Relaxed structures from a DFT study of Al(Me-amd)(CH3) adsorbed on Al-terminated RuAl(100)

They can include metastable forms and reference structures, such as a clean host or a free molecule. Learned potentials proposed many of the starting structures, and made any amorphous part.

A slab (Al49C5H12N2Ru36), relaxed in rev-vdW-DF2 with the first 48 atoms held:
104
Lattice="10.7907 0 0 -4.1503 9.9606 0 0 0 27.5" pbc="T T F"
Al 0 0 6
Al 4.15 0.83 6
Al 8.3 1.66 6
Al 1.66 2.49 6
Al 5.81 3.32 6
Al -0.83 4.15 6
Al 3.32 4.98 6
Al 7.471 5.81 6
Al 0.83 6.64 6
Al 4.98 7.471 6
Al -1.66 8.3 6
Al 2.49 9.131 6
Ru 2.075 0.415 7.496
Ru 6.225 1.245 7.496
Ru -0.415 2.075 7.496
Ru 3.735 2.905 7.496
Ru 7.886 3.735 7.496
Ru 1.245 4.565 7.496
Ru 5.395 5.395 7.496
Ru -1.245 6.225 7.496
Ru 2.905 7.056 7.496
Ru 7.055 7.886 7.496
Ru 0.415 8.716 7.496
Ru 4.565 9.546 7.496
Al 0 0 8.993
Al 4.15 0.83 8.993
Al 8.3 1.66 8.993
Al 1.66 2.49 8.993
Al 5.81 3.32 8.993
Al -0.83 4.15 8.993
Al 3.32 4.98 8.993
Al 7.471 5.81 8.993
Al 0.83 6.64 8.993
Al 4.98 7.471 8.993
Al -1.66 8.3 8.993
Al 2.49 9.131 8.993
Ru 2.075 0.415 10.489
Ru 6.225 1.245 10.489
Ru -0.415 2.075 10.489
Ru 3.735 2.905 10.489
Ru 7.886 3.735 10.489
Ru 1.245 4.565 10.489
Ru 5.395 5.395 10.489
Ru -1.245 6.225 10.489
Ru 2.905 7.056 10.489
Ru 7.055 7.886 10.489
Ru 0.415 8.716 10.489
Ru 4.565 9.546 10.489
Al 0.831 6.64 11.947
Al -1.661 8.301 11.947
Al 10.769 0.001 11.952
Al 4.177 0.839 11.985
Al 8.275 1.656 11.999
Al 1.67 2.498 11.961
Al 5.816 3.295 11.999
Al -0.829 4.144 11.955
Al 3.329 4.961 11.952
Al 7.463 5.809 11.955
Al 4.984 7.483 11.961
Al 2.488 9.159 11.985
Ru 2.045 0.409 13.476
Ru -0.406 2.081 13.53
Ru 3.768 2.902 13.541
Ru 7.881 3.73 13.508
Ru 1.251 4.569 13.519
Ru 5.396 5.406 13.53
Ru -1.239 6.235 13.482
Ru 2.91 7.026 13.476
Ru 7.056 7.892 13.52
Ru 0.414 8.715 13.509
Ru 4.549 9.575 13.542
Ru 6.216 1.231 13.981
Al 3.977 0.79 14.808
Al 1.674 2.496 14.772
Al -0.839 4.179 14.757
Al 3.318 4.971 14.773
Al 7.499 5.814 14.758
Al 0.823 6.64 14.776
Al 4.98 7.485 14.773
Al -1.658 8.294 14.776
Al 2.519 8.955 14.808
Al 6.632 9.955 14.774
Al 8.426 1.752 14.918
Al 5.844 3.471 14.919
Al 6.215 1.227 16.48
N 8.066 1.976 17.085
N 6.168 3.22 17.078
H 9.431 0.451 17.483
H 4.219 3.847 17.47
C 7.431 3.078 17.553
H -0.678 2.079 17.706
H 5.43 5.128 17.71
C 9.208 1.463 17.85
C 5.233 4.051 17.844
H 4.481 0.169 18.118
C 5.58 0.251 18.094
H 1.823 9.182 18.13
H -1.678 4.026 18.482
H 7.614 5.001 18.478
C 8.02 3.986 18.581
H 8.975 1.401 18.926
H 5.265 3.804 18.919
H 5.899 0.763 19.018
H 7.788 3.633 19.603

A slab (Al49C5H12N2Ru36), relaxed in rev-vdW-DF2 with the first 48 atoms held:
104
Lattice="10.7907 0 0 -4.1503 9.9606 0 0 0 27.5" pbc="T T F"
Al 0 0 6
Al 4.15 0.83 6
Al 8.3 1.66 6
Al 1.66 2.49 6
Al 5.81 3.32 6
Al -0.83 4.15 6
Al 3.32 4.98 6
Al 7.471 5.81 6
Al 0.83 6.64 6
Al 4.98 7.471 6
Al -1.66 8.3 6
Al 2.49 9.131 6
Ru 2.075 0.415 7.496
Ru 6.225 1.245 7.496
Ru -0.415 2.075 7.496
Ru 3.735 2.905 7.496
Ru 7.886 3.735 7.496
Ru 1.245 4.565 7.496
Ru 5.395 5.395 7.496
Ru -1.245 6.225 7.496
Ru 2.905 7.056 7.496
Ru 7.055 7.886 7.496
Ru 0.415 8.716 7.496
Ru 4.565 9.546 7.496
Al 0 0 8.993
Al 4.15 0.83 8.993
Al 8.3 1.66 8.993
Al 1.66 2.49 8.993
Al 5.81 3.32 8.993
Al -0.83 4.15 8.993
Al 3.32 4.98 8.993
Al 7.471 5.81 8.993
Al 0.83 6.64 8.993
Al 4.98 7.471 8.993
Al -1.66 8.3 8.993
Al 2.49 9.131 8.993
Ru 2.075 0.415 10.489
Ru 6.225 1.245 10.489
Ru -0.415 2.075 10.489
Ru 3.735 2.905 10.489
Ru 7.886 3.735 10.489
Ru 1.245 4.565 10.489
Ru 5.395 5.395 10.489
Ru -1.245 6.225 10.489
Ru 2.905 7.056 10.489
Ru 7.055 7.886 10.489
Ru 0.415 8.716 10.489
Ru 4.565 9.546 10.489
Al 0.028 -0.001 11.979
Al 4.124 0.817 11.994
Al 8.291 1.682 11.974
Al 1.667 2.477 11.978
Al 5.801 3.312 11.972
Al -0.823 4.14 11.964
Al 3.322 4.982 11.972
Al 7.467 5.83 11.963
Al 0.831 6.654 11.977
Al 4.989 7.446 11.978
Al -1.638 8.315 11.994
Al 2.463 9.126 11.979
Ru 4.564 9.55 13.401
Ru 6.221 1.214 13.53
Ru -0.413 2.041 13.526
Ru 3.731 2.902 13.539
Ru 7.884 3.756 13.48
Ru 1.242 4.554 13.517
Ru 5.397 5.399 13.534
Ru -1.233 6.22 13.516
Ru 2.919 7.078 13.519
Ru 7.046 7.9 13.528
Ru 2.028 0.405 13.603
Ru 0.462 8.732 13.608
Al 4.137 0.837 14.825
Al 1.644 2.491 14.82
Al 5.832 3.313 14.776
Al -0.845 4.125 14.778
Al 3.317 5.007 14.779
Al 7.471 5.827 14.783
Al 0.86 6.631 14.79
Al -1.661 8.281 14.798
Al 8.282 1.714 14.867
Al 4.983 7.477 14.921
Al 2.664 9.127 14.997
Al 6.482 9.893 14.995
C 4.825 8.253 16.805
N 3.435 8.968 16.866
N 5.827 9.452 16.863
Al 8.486 0.701 17.231
H 2.122 7.422 17.564
H -3.155 8.539 17.572
H 0.859 0.336 17.81
C 2.457 8.444 17.832
H 1.566 9.093 17.814
C -3.861 9.354 17.833
H 4.29 6.461 17.876
H 6.017 6.811 17.875
C 5.023 7.278 17.952
H 2.833 8.422 18.867
H 6.589 9.194 18.868
H 4.935 7.716 18.963
C 8.352 1.389 19.081
H 7.368 1.848 19.269
H 9.109 2.166 19.275
H 8.495 0.592 19.831

A slab (Al49C5H12N2Ru36), relaxed in rev-vdW-DF2 with the first 48 atoms held:
104
Lattice="10.7907 0 0 -4.1503 9.9606 0 0 0 27.5" pbc="T T F"
Al 0 0 6
Al 4.15 0.83 6
Al 8.3 1.66 6
Al 1.66 2.49 6
Al 5.81 3.32 6
Al -0.83 4.15 6
Al 3.32 4.98 6
Al 7.471 5.81 6
Al 0.83 6.64 6
Al 4.98 7.471 6
Al -1.66 8.3 6
Al 2.49 9.131 6
Ru 2.075 0.415 7.496
Ru 6.225 1.245 7.496
Ru -0.415 2.075 7.496
Ru 3.735 2.905 7.496
Ru 7.886 3.735 7.496
Ru 1.245 4.565 7.496
Ru 5.395 5.395 7.496
Ru -1.245 6.225 7.496
Ru 2.905 7.056 7.496
Ru 7.055 7.886 7.496
Ru 0.415 8.716 7.496
Ru 4.565 9.546 7.496
Al 0 0 8.993
Al 4.15 0.83 8.993
Al 8.3 1.66 8.993
Al 1.66 2.49 8.993
Al 5.81 3.32 8.993
Al -0.83 4.15 8.993
Al 3.32 4.98 8.993
Al 7.471 5.81 8.993
Al 0.83 6.64 8.993
Al 4.98 7.471 8.993
Al -1.66 8.3 8.993
Al 2.49 9.131 8.993
Ru 2.075 0.415 10.489
Ru 6.225 1.245 10.489
Ru -0.415 2.075 10.489
Ru 3.735 2.905 10.489
Ru 7.886 3.735 10.489
Ru 1.245 4.565 10.489
Ru 5.395 5.395 10.489
Ru -1.245 6.225 10.489
Ru 2.905 7.056 10.489
Ru 7.055 7.886 10.489
Ru 0.415 8.716 10.489
Ru 4.565 9.546 10.489
Al 10.775 0.003 11.947
Al 4.184 0.838 12.006
Al 8.264 1.657 11.994
Al 1.665 2.504 11.961
Al 5.825 3.294 11.998
Al -0.818 4.152 11.966
Al 3.315 4.974 11.971
Al 7.47 5.808 11.954
Al 0.839 6.636 11.965
Al 4.968 7.478 11.957
Al -1.654 8.297 11.951
Al 2.486 9.144 11.992
Ru 2.053 0.405 13.475
Ru -0.41 2.073 13.502
Ru 3.76 2.907 13.491
Ru 7.884 3.738 13.521
Ru 5.382 5.414 13.492
Ru -1.242 6.231 13.498
Ru 2.911 7.004 13.548
Ru 7.056 7.903 13.5
Ru 0.414 8.732 13.504
Ru 4.556 9.55 13.509
Ru 1.276 4.568 13.569
Ru 6.198 1.256 13.912
Al 7.468 5.833 14.74
Al 8.39 1.684 14.831
Al 1.685 2.479 14.755
Al -0.825 4.158 14.769
Al 0.811 6.659 14.777
Al 4.994 7.471 14.777
Al -1.656 8.298 14.776
Al 2.515 9.002 14.802
Al 6.626 9.958 14.782
Al 5.797 3.507 14.9
Al 3.935 0.811 14.961
Al 3.379 4.92 14.953
Al 5.861 1.358 16.52
N 5.652 3.403 16.901
N 3.541 4.506 16.948
H 7.74 3.573 17.153
H 1.79 5.633 17.178
C 4.456 3.782 17.552
C 6.824 3.912 17.659
C 2.368 4.891 17.745
H 6.827 5.019 17.668
H 1.706 4.028 17.933
H 2.824 9.454 17.922
C 6.705 0.542 18.134
H 7.635 1.05 18.442
H 6.846 3.548 18.698
H 2.658 5.335 18.708
H 6.025 0.525 19.002
C 4.29 3.369 18.992
H 3.292 2.939 19.154
H 5.036 2.618 19.271
H 4.387 4.228 19.678
